Relaxed surfaces of Zr4MoC5 (R-3m)

Miller indices refer to the conventional cell with roughly a = 3.3 Å, c = 40.1 Å. A slab's termination, or an adsorbate's site, needn't be the most stable one. Unless it was free, the lattice is the bulk crystal's, which may come from another functional.

A (1 0 -1 10) slab (20 C, 4 Mo and 16 Zr atoms), relaxed in RPBE:
40
Lattice="3.2929 0 0 0 16.4562 0 0 0 22.1534" pbc="T T F"
C 0 3.271 7.481
C 0 6.663 7.513
C 0 16.353 7.531
Zr 1.646 1.591 7.563
Zr 1.646 4.981 7.584
C 0 10.059 7.646
Zr 1.646 8.346 7.655
C 0 13.033 7.697
Zr 1.646 14.685 7.692
Mo 1.646 11.544 7.953
C 1.646 1.583 9.816
Zr 0 3.282 9.849
C 1.646 4.945 9.856
Zr 0 6.598 9.919
C 1.646 8.287 9.92
C 1.646 11.6 9.907
C 1.646 14.692 9.927
Zr 0 16.374 9.892
Zr 0 9.889 10.019
Mo 0 13.232 10.047
Zr 1.646 1.625 12.134
Mo 1.646 14.738 12.106
C 0 3.227 12.234
Zr 1.646 4.917 12.235
C 0 13.278 12.227
C 0 16.371 12.246
C 0 6.569 12.298
Zr 1.646 8.233 12.304
C 0 9.932 12.337
Zr 1.646 11.597 12.261
Mo 0 16.427 14.201
C 1.646 1.456 14.507
Zr 0 3.168 14.498
Zr 0 13.285 14.462
C 1.646 14.937 14.456
C 1.646 4.851 14.641
Zr 0 6.533 14.569
Zr 0 9.924 14.59
C 1.646 11.618 14.622
C 1.646 8.243 14.673

A (1 0 -1 10) slab with N added as an adsorbate (40 C, 8 Mo, 1 N and 32 Zr atoms), relaxed in RPBE with the first 40 atoms held:
81
Lattice="6.5858 0 0 0 16.4562 0 0 0 22.1534" pbc="T T F"
C 0 3.271 6.231
C 3.293 3.271 6.231
Zr 1.646 1.591 6.313
Zr 4.939 1.591 6.313
Zr 1.646 4.981 6.334
Zr 4.939 4.981 6.334
C 0 6.663 6.263
C 3.293 6.663 6.263
C 0 16.353 6.281
C 3.293 16.353 6.281
Zr 1.646 8.346 6.405
Zr 4.939 8.346 6.405
C 0 10.059 6.396
C 3.293 10.059 6.396
C 0 13.033 6.447
C 3.293 13.033 6.447
Zr 1.646 14.685 6.442
Zr 4.939 14.685 6.442
Mo 1.646 11.544 6.703
Mo 4.939 11.544 6.703
C 1.646 1.583 8.566
C 4.939 1.583 8.566
Zr 0 3.282 8.599
Zr 3.293 3.282 8.599
C 1.646 4.945 8.606
C 4.939 4.945 8.606
Zr 0 16.374 8.642
Zr 3.293 16.374 8.642
Zr 0 6.598 8.669
Zr 3.293 6.598 8.669
C 1.646 8.287 8.67
C 4.939 8.287 8.67
C 1.646 11.6 8.657
C 4.939 11.6 8.657
C 1.646 14.692 8.677
C 4.939 14.692 8.677
Zr 0 9.889 8.769
Zr 3.293 9.889 8.769
Mo 0 13.232 8.797
Mo 3.293 13.232 8.797
Zr 1.646 1.618 10.881
Zr 4.939 1.619 10.879
Mo 1.646 14.747 10.852
Mo 4.939 14.749 10.854
C 0 3.225 10.984
C 3.292 3.225 10.984
Zr 1.646 4.912 10.985
Zr 4.939 4.91 10.992
Zr 1.646 11.608 10.992
Zr 4.939 11.614 11.005
C 0.002 13.288 10.968
C 3.29 13.288 10.968
C 3.294 16.37 10.987
C 6.585 16.37 10.987
C 0.009 6.56 11.053
C 3.284 6.56 11.053
Zr 1.646 8.231 11.081
Zr 4.939 8.238 11.057
C 0.006 9.946 11.092
C 3.287 9.946 11.092
Mo 3.294 16.431 12.944
Mo 6.585 16.431 12.944
Zr 3.298 3.141 13.249
Zr 6.581 3.141 13.249
Zr 3.296 13.32 13.198
Zr 6.582 13.32 13.198
C 1.646 14.949 13.216
C 4.939 14.95 13.211
C 1.646 1.455 13.261
C 4.939 1.465 13.256
Zr 0.035 6.469 13.343
Zr 3.258 6.469 13.343
C 4.939 8.24 13.281
Zr 0.045 10.005 13.348
Zr 3.248 10.005 13.348
C 4.939 4.827 13.372
C 1.646 4.863 13.376
C 1.646 8.248 13.407
C 1.646 11.609 13.362
C 4.939 11.635 13.369
N 4.939 8.14 14.548

A (1 0 -1 10) slab with N added as an adsorbate (40 C, 8 Mo, 1 N and 32 Zr atoms), relaxed in RPBE with the first 40 atoms held:
81
Lattice="6.5858 0 0 0 16.4562 0 0 0 22.1534" pbc="T T F"
C 0 3.271 6.231
C 3.293 3.271 6.231
Zr 1.646 1.591 6.313
Zr 4.939 1.591 6.313
Zr 1.646 4.981 6.334
Zr 4.939 4.981 6.334
C 0 6.663 6.263
C 3.293 6.663 6.263
C 0 16.353 6.281
C 3.293 16.353 6.281
Zr 1.646 8.346 6.405
Zr 4.939 8.346 6.405
C 0 10.059 6.396
C 3.293 10.059 6.396
C 0 13.033 6.447
C 3.293 13.033 6.447
Zr 1.646 14.685 6.442
Zr 4.939 14.685 6.442
Mo 1.646 11.544 6.703
Mo 4.939 11.544 6.703
C 1.646 1.583 8.566
C 4.939 1.583 8.566
Zr 0 3.282 8.599
Zr 3.293 3.282 8.599
C 1.646 4.945 8.606
C 4.939 4.945 8.606
Zr 0 16.374 8.642
Zr 3.293 16.374 8.642
Zr 0 6.598 8.669
Zr 3.293 6.598 8.669
C 1.646 8.287 8.67
C 4.939 8.287 8.67
C 1.646 11.6 8.657
C 4.939 11.6 8.657
C 1.646 14.692 8.677
C 4.939 14.692 8.677
Zr 0 9.889 8.769
Zr 3.293 9.889 8.769
Mo 0 13.232 8.797
Mo 3.293 13.232 8.797
Mo 4.939 14.732 10.836
Zr 1.646 1.624 10.913
Zr 4.939 1.637 10.888
Mo 1.646 14.768 10.858
C 0 3.233 10.985
C 3.293 3.233 10.985
Zr 1.646 4.919 10.994
Zr 4.939 4.924 10.974
C 3.294 6.584 11.038
C 6.584 6.584 11.038
Zr 1.646 8.24 11.042
Zr 4.939 8.234 11.049
Zr 1.646 11.593 11
Zr 4.939 11.591 11.001
C 0.002 13.274 10.962
C 3.291 13.274 10.962
C 3.302 16.361 10.983
C 6.577 16.361 10.983
C 0.001 9.938 11.08
C 3.292 9.938 11.08
Mo 3.428 16.327 12.938
Mo 6.45 16.327 12.938
Zr 0.013 13.252 13.201
Zr 3.28 13.252 13.201
C 1.646 14.95 13.224
C 4.939 14.908 13.191
C 4.939 1.42 13.287
Zr 3.323 3.262 13.276
Zr 6.555 3.262 13.276
C 1.646 4.908 13.344
Zr 0.005 6.577 13.307
Zr 3.288 6.577 13.307
Zr 0 9.927 13.331
Zr 3.293 9.927 13.331
C 4.939 4.841 13.395
C 1.646 8.247 13.413
C 4.939 8.26 13.412
C 1.646 11.621 13.364
C 4.939 11.62 13.366
C 1.646 1.395 13.493
N 1.646 2.089 14.544

A (1 0 -1 10) slab with N added as an adsorbate (40 C, 8 Mo, 1 N and 32 Zr atoms), relaxed in RPBE with the first 40 atoms held:
81
Lattice="6.5858 0 0 0 16.4562 0 0 0 22.1534" pbc="T T F"
C 0 3.271 6.231
C 3.293 3.271 6.231
Zr 1.646 1.591 6.313
Zr 4.939 1.591 6.313
Zr 1.646 4.981 6.334
Zr 4.939 4.981 6.334
C 0 6.663 6.263
C 3.293 6.663 6.263
C 0 16.353 6.281
C 3.293 16.353 6.281
Zr 1.646 8.346 6.405
Zr 4.939 8.346 6.405
C 0 10.059 6.396
C 3.293 10.059 6.396
C 0 13.033 6.447
C 3.293 13.033 6.447
Zr 1.646 14.685 6.442
Zr 4.939 14.685 6.442
Mo 1.646 11.544 6.703
Mo 4.939 11.544 6.703
C 1.646 1.583 8.566
C 4.939 1.583 8.566
Zr 0 3.282 8.599
Zr 3.293 3.282 8.599
C 1.646 4.945 8.606
C 4.939 4.945 8.606
Zr 0 16.374 8.642
Zr 3.293 16.374 8.642
Zr 0 6.598 8.669
Zr 3.293 6.598 8.669
C 1.646 8.287 8.67
C 4.939 8.287 8.67
C 1.646 11.6 8.657
C 4.939 11.6 8.657
C 1.646 14.692 8.677
C 4.939 14.692 8.677
Zr 0 9.889 8.769
Zr 3.293 9.889 8.769
Mo 0 13.232 8.797
Mo 3.293 13.232 8.797
Mo 1.646 14.741 10.85
Zr 1.646 1.622 10.886
Zr 4.939 1.624 10.889
Mo 4.939 14.736 10.851
C 0.008 3.223 10.983
C 3.285 3.223 10.983
Zr 1.646 4.912 11.003
Zr 4.939 4.909 11.017
Zr 1.646 8.251 11.029
Zr 1.646 11.602 11.001
Zr 4.939 11.599 11
C 0 13.279 10.968
C 3.293 13.279 10.968
C 0.002 16.362 10.983
C 3.291 16.362 10.983
C 0 6.58 11.064
C 3.293 6.58 11.064
Zr 4.939 8.244 11.052
C 3.294 9.937 11.086
C 6.585 9.937 11.086
Mo 3.299 16.395 12.94
Mo 6.58 16.395 12.94
C 4.939 1.396 13.223
Zr 0 13.289 13.203
Zr 3.293 13.289 13.203
C 1.646 14.93 13.22
C 4.939 14.92 13.207
C 1.646 1.447 13.268
Zr 0.042 3.092 13.285
Zr 3.251 3.092 13.285
Zr 0.058 6.622 13.316
Zr 3.235 6.622 13.316
Zr 3.299 9.96 13.332
Zr 6.579 9.96 13.332
C 1.646 4.847 13.376
C 4.939 4.869 13.377
C 1.646 8.228 13.398
C 4.939 8.239 13.44
C 1.646 11.611 13.376
C 4.939 11.61 13.366
N 4.939 4.247 14.503

A (1 0 -1 10) slab (20 C, 4 Mo and 16 Zr atoms), relaxed in r2SCAN:
40
Lattice="3.277 0 0 0 16.3773 0 0 0 22.1175" pbc="T T F"
C 0 3.256 7.495
C 0 6.635 7.528
C 0 16.272 7.544
Zr 1.638 1.585 7.556
Zr 1.638 4.959 7.577
Zr 1.638 8.307 7.65
C 0 10.013 7.659
C 0 12.97 7.709
Zr 1.638 14.616 7.686
Mo 1.638 11.491 7.956
C 1.638 1.574 9.801
Zr 0 3.266 9.831
C 1.638 4.922 9.84
Zr 0 6.567 9.904
C 1.638 8.25 9.906
C 1.638 11.544 9.894
C 1.638 14.62 9.912
Zr 0 16.293 9.877
Zr 0 9.842 10.01
Mo 0 13.171 10.034
Zr 1.638 1.617 12.108
Mo 1.638 14.666 12.083
C 0 3.21 12.212
Zr 1.638 4.893 12.213
Zr 1.638 11.544 12.24
C 0 13.217 12.206
C 0 16.293 12.224
C 0 6.537 12.277
Zr 1.638 8.194 12.286
C 0 9.885 12.316
Mo 0 16.346 14.162
Zr 0 13.221 14.432
C 1.638 14.867 14.408
C 1.638 1.447 14.458
Zr 0 3.152 14.468
Zr 0 6.501 14.541
C 1.638 4.825 14.59
C 1.638 8.203 14.622
Zr 0 9.875 14.561
C 1.638 11.564 14.574

A (1 0 -1 10) slab with H added as an adsorbate (40 C, 1 H, 8 Mo and 32 Zr atoms), relaxed in r2SCAN with the first 40 atoms held:
81
Lattice="6.554 0 0 0 16.3773 0 0 0 22.1175" pbc="T T F"
C 0 3.256 6.245
C 3.277 3.256 6.245
Zr 1.638 1.585 6.306
Zr 4.915 1.585 6.306
Zr 1.638 4.959 6.327
Zr 4.915 4.959 6.327
C 0 6.635 6.278
C 3.277 6.635 6.278
C 0 16.272 6.294
C 3.277 16.272 6.294
Zr 1.638 8.307 6.4
Zr 4.915 8.307 6.4
C 0 10.013 6.409
C 3.277 10.013 6.409
Zr 1.638 14.616 6.436
Zr 4.915 14.616 6.436
C 0 12.97 6.459
C 3.277 12.97 6.459
Mo 1.638 11.491 6.706
Mo 4.915 11.491 6.706
C 1.638 1.574 8.551
C 4.915 1.574 8.551
Zr 0 3.266 8.581
Zr 3.277 3.266 8.581
C 1.638 4.922 8.59
C 4.915 4.922 8.59
C 1.638 11.544 8.644
C 4.915 11.544 8.644
Zr 0 16.293 8.627
Zr 3.277 16.293 8.627
Zr 0 6.567 8.654
Zr 3.277 6.567 8.654
C 1.638 8.25 8.656
C 4.915 8.25 8.656
C 1.638 14.62 8.662
C 4.915 14.62 8.662
Zr 0 9.842 8.76
Zr 3.277 9.842 8.76
Mo 0 13.171 8.784
Mo 3.277 13.171 8.784
Mo 1.741 14.682 10.838
Mo 4.815 14.681 10.835
Zr 1.645 1.617 10.852
Zr 4.91 1.614 10.853
Zr 4.916 4.88 10.95
C 0.001 13.242 10.934
C 3.277 16.306 10.945
C 0 3.208 10.959
C 3.278 3.207 10.962
Zr 1.638 4.886 10.96
C 0.003 6.538 11.041
C 3.273 6.538 11.041
Zr 1.638 8.196 11.039
Zr 4.915 8.189 11.034
Zr 1.645 11.55 10.983
Zr 4.909 11.556 10.971
C 3.276 13.185 10.962
C 0.001 16.285 10.975
C 0.002 9.888 11.074
C 3.274 9.883 11.08
Mo 0.005 16.348 12.899
Mo 3.277 16.342 12.91
Zr 0.001 13.252 13.146
C 1.636 1.44 13.205
C 4.918 1.442 13.206
Zr 0.001 3.137 13.212
Zr 3.276 3.134 13.216
Zr 3.275 13.223 13.193
C 1.648 14.872 13.157
C 4.904 14.87 13.16
C 1.639 4.811 13.336
C 4.916 4.816 13.338
Zr 3.302 6.458 13.276
Zr 6.528 6.461 13.274
Zr 3.306 9.912 13.292
Zr 6.526 9.922 13.288
C 1.638 11.573 13.32
C 4.916 11.564 13.314
C 1.64 8.194 13.417
C 4.917 8.204 13.369
H 1.6 8.369 14.527

A (10-17) slab (50 C, 10 Mo and 40 Zr atoms), relaxed in r2SCAN with the first 36 atoms held:
100
Lattice="6.554 0 0 -1.6385 14.9189 0 0 0 27.4792" pbc="T T F"
Zr 0 10.517 11.476
Zr 3.277 10.517 11.476
C 1.638 12.171 11.713
C 4.915 12.171 11.713
Mo 0 13.659 12.031
Mo 3.277 13.659 12.031
C 0 0.228 12.35
C 3.277 0.228 12.35
Zr 1.638 1.883 12.586
Zr 4.915 1.883 12.586
C 0 3.524 12.829
C 3.277 3.524 12.829
Zr 1.638 5.181 13.064
Zr 4.915 5.181 13.064
C 0 6.83 13.303
C 3.277 6.83 13.303
Zr 1.638 8.478 13.542
Zr 4.915 8.478 13.542
C 0 10.135 13.777
C 3.277 10.135 13.777
Zr 1.638 11.777 14.019
Zr 4.915 11.777 14.019
C 0 13.431 14.256
C 3.277 13.431 14.256
Mo 0 0 14.574
Mo 3.277 0 14.574
C 1.638 1.488 14.893
C 4.915 1.488 14.893
Zr 0 3.142 15.129
Zr 3.277 3.142 15.129
C 1.638 4.784 15.372
C 4.915 4.784 15.372
Zr 0 6.441 15.607
Zr 3.277 6.441 15.607
C 1.638 8.089 15.846
C 4.915 8.089 15.846
C 0 0.838 7.714
C 3.276 0.837 7.712
Zr -0.001 14.313 7.657
Zr 3.277 14.313 7.659
Zr 1.638 2.668 8.036
Zr 4.915 2.668 8.035
C 0 4.225 8.171
C 3.277 4.225 8.169
Zr 4.915 5.95 8.486
Zr 1.638 5.95 8.485
C 0 7.6 8.637
C 3.277 7.599 8.64
Zr 1.638 9.258 8.963
Zr 4.916 9.258 8.964
C -0.001 11.015 9.148
C 3.278 11.016 9.145
Mo 1.642 12.366 9.697
Mo 4.913 12.362 9.693
C 0.001 13.924 9.8
C 3.275 13.925 9.803
Zr 0 0.62 10.084
Zr 3.277 0.622 10.086
C 1.639 2.274 10.234
C 4.915 2.275 10.232
Zr 0.001 3.931 10.521
Zr 3.277 3.931 10.523
C 1.638 5.581 10.695
C 4.915 5.581 10.695
Zr 0 7.228 10.984
Zr 3.277 7.229 10.982
C 1.639 8.893 11.163
C 4.916 8.892 11.165
Zr -0.001 9.74 16.058
Zr 3.276 9.738 16.059
C 1.638 11.369 16.343
C 4.913 11.377 16.341
Zr 0.006 13.008 16.539
Zr 3.269 12.998 16.534
C 1.629 14.578 16.803
C 4.917 14.658 16.779
Mo 4.768 1.122 16.941
Mo 1.759 1.173 16.891
C 0.011 2.733 17.425
C 3.257 2.757 17.407
Zr 1.643 4.546 17.647
Zr 4.915 4.565 17.711
C 0.018 6.105 17.902
C 3.256 6.109 17.902
Zr 1.638 7.774 18.081
Zr 4.914 7.789 18.088
C -0.004 9.377 18.39
C 3.279 9.372 18.39
Zr 1.638 10.994 18.57
Zr 4.912 11.009 18.567
C -0.002 12.623 18.859
C 3.274 12.621 18.868
Zr 1.639 14.167 19.039
Zr 4.912 14.217 18.98
C 4.907 0.815 19.225
Mo -0.229 2.281 19.293
Mo 3.517 2.304 19.329
C 1.629 0.97 19.675
C 4.914 3.546 19.802
C 1.643 2.287 20.139

A (1 0 -1 13) slab (50 C, 10 Mo and 40 Zr atoms), relaxed in r2SCAN:
100
Lattice="6.554 0 0 -1.6385 18.1649 0 0 0 25.4433" pbc="T T F"
C -0.197 16.67 7.699
C 3.481 16.672 7.701
Mo 4.92 17.887 7.69
Zr 1.64 15.001 7.925
C 0.03 13.354 8.044
C 3.251 13.352 8.045
Zr 4.917 14.887 7.971
Zr 4.914 11.65 8.331
Zr 1.638 11.682 8.312
C -0.001 10.007 8.465
C 3.279 10.009 8.458
Zr 4.911 8.345 8.737
Zr 1.637 8.361 8.748
C -0.001 6.69 8.935
C 3.279 6.692 8.947
Zr 1.623 5.087 9.269
Zr 4.929 5.063 9.319
C 0.016 3.407 9.45
C 3.268 3.455 9.528
C 0.002 0.448 9.605
C 3.281 0.578 9.904
Mo 1.763 2.053 9.939
Mo 4.788 2.062 9.957
Zr 0.029 16.983 9.996
Zr 3.257 16.984 9.998
C 1.641 15.322 10.104
C 4.916 15.26 10.182
Zr 0.003 13.623 10.405
Zr 3.275 13.623 10.405
C 1.638 11.961 10.545
C 4.914 11.961 10.55
Zr 0.007 10.331 10.775
Zr 3.267 10.329 10.78
C 1.638 8.65 10.982
C 4.909 8.636 10.961
Zr 0.007 7.023 11.239
Zr 3.263 7.019 11.252
C 4.927 5.35 11.517
C 1.625 5.405 11.492
Mo 0.123 3.887 11.79
Mo 3.16 3.959 11.839
C 1.654 2.303 11.896
C 4.907 2.327 11.863
Zr 0.01 0.623 12.141
Zr 3.273 0.614 12.224
C -0.001 17.201 12.328
C 3.282 17.204 12.332
Zr 1.64 15.532 12.526
Zr 4.916 15.53 12.505
C 0 13.886 12.722
C 3.277 13.886 12.722
Zr 1.638 12.242 12.938
Zr 4.914 12.239 12.917
C 0.001 10.571 13.115
C 3.272 10.568 13.112
Zr 4.919 8.992 13.22
Zr 1.629 8.984 13.302
C -0.015 7.304 13.547
Mo 5.033 5.647 13.605
C 3.286 7.28 13.581
Mo 1.515 5.72 13.653
C 3.265 4.257 13.926
C 0.014 4.201 13.951
Zr 1.631 2.583 14.204
Zr 4.93 2.588 14.191
C 0 0.957 14.461
C 3.283 0.971 14.482
Zr -0.007 17.44 14.668
Zr 3.287 17.443 14.664
C 1.64 15.811 14.893
C 4.916 15.81 14.899
Zr -0.003 14.149 15.039
Zr 3.279 14.148 15.038
C 4.913 12.449 15.339
C 1.638 12.511 15.261
Zr -0.029 10.789 15.447
Zr 3.297 10.787 15.445
Mo 3.404 7.545 15.486
Mo -0.125 7.554 15.504
C 4.911 9.029 15.539
C 1.636 9.158 15.839
C 4.925 6.152 15.915
C 1.623 6.2 15.993
Zr 3.263 4.544 16.124
Zr 0.015 4.52 16.174
C 1.64 2.917 16.508
C 4.913 2.915 16.496
Zr 0.001 1.245 16.695
Zr 3.281 1.262 16.707
C 0.001 17.764 16.978
C 3.275 17.763 16.985
Zr 1.64 16.122 17.112
Zr 4.916 16.089 17.132
C -0.03 14.418 17.4
C 3.303 14.419 17.399
Zr 4.914 12.771 17.518
Zr 1.637 12.884 17.472
C 0.197 11.101 17.744
C 3.073 11.099 17.743
Mo 1.634 9.884 17.753

A (10-17) slab (50 C, 10 Mo and 40 Zr atoms), relaxed in r2SCAN with the first 36 atoms held:
100
Lattice="6.554 0 0 -1.6385 14.9189 0 0 0 27.7154" pbc="T T F"
Zr 0 7.998 11.713
Zr 3.277 7.998 11.713
C 1.638 9.652 11.949
C 4.915 9.652 11.949
Mo 0 11.14 12.267
Mo 3.277 11.14 12.267
C 1.638 12.628 12.586
C 4.915 12.628 12.586
Zr 0 14.282 12.822
Zr 3.277 14.282 12.822
C 0 1.005 13.065
C 3.277 1.005 13.065
Zr 1.638 2.662 13.3
Zr 4.915 2.662 13.3
C 0 4.31 13.539
C 3.277 4.31 13.539
Zr 1.638 5.959 13.778
Zr 4.915 5.959 13.778
C 0 7.616 14.013
C 3.277 7.616 14.013
Zr 1.638 9.257 14.256
Zr 4.915 9.257 14.256
C 0 10.912 14.492
C 3.277 10.912 14.492
Mo 1.638 12.4 14.811
Mo 4.915 12.4 14.811
C 0 13.888 15.129
C 3.277 13.888 15.129
Zr 0 0.623 15.365
Zr 3.277 0.623 15.365
C 1.638 2.265 15.608
C 4.915 2.265 15.608
Zr 0 3.922 15.843
Zr 3.277 3.922 15.843
C 1.638 5.57 16.082
C 4.915 5.57 16.082
C 1.637 10.311 7.704
Zr 0.055 11.875 7.803
Zr 3.22 11.873 7.806
C 4.915 13.345 7.911
C 1.638 13.366 7.966
Zr 1.636 0.159 8.27
Zr 4.917 0.158 8.269
C -0.002 1.738 8.426
C 3.278 1.741 8.415
Zr 1.639 3.417 8.728
Zr 4.916 3.413 8.727
C 0.011 5.065 8.886
C 3.267 5.065 8.889
Zr 1.639 6.701 9.2
Zr 4.916 6.676 9.234
C -0.11 8.398 9.436
C 3.39 8.398 9.434
Mo 1.634 9.969 9.531
Mo 4.917 9.725 9.873
C 0.024 11.383 9.98
C 3.251 11.382 9.981
Zr 1.638 13.045 10.322
Zr 4.916 12.991 10.298
C -0.002 14.667 10.471
C 3.278 14.668 10.471
Zr 0 1.403 10.762
Zr 3.277 1.41 10.767
C 1.639 3.049 10.945
C 4.916 3.05 10.943
Zr 0.002 4.692 11.236
Zr 3.275 4.694 11.236
C 4.916 6.336 11.436
C 1.639 6.377 11.392
Zr 0 7.22 16.3
Zr 3.276 7.219 16.3
C 1.639 8.853 16.581
C 4.914 8.86 16.578
Zr 0.004 10.485 16.773
Zr 3.274 10.48 16.772
C 1.635 12.079 17.038
C 4.914 12.13 17.008
Mo 3.154 13.541 17.188
Mo 0.095 13.568 17.18
C 0 0.216 17.645
C 3.264 0.24 17.641
Zr 1.641 2.033 17.867
Zr 4.913 2.041 17.967
C 0.013 3.581 18.143
C 3.26 3.583 18.142
Zr 1.637 5.256 18.321
Zr 4.914 5.268 18.328
C -0.004 6.855 18.626
C 3.278 6.852 18.627
Zr 1.64 8.477 18.812
Zr 4.912 8.487 18.806
C -0.003 10.101 19.091
C 3.277 10.103 19.109
Zr 4.935 11.691 19.218
Zr 1.612 11.665 19.27
C 3.268 13.237 19.438
Mo 4.744 14.65 19.495
Mo 1.808 14.661 19.529
C 0.014 13.397 19.674
C 4.928 0.917 20.09
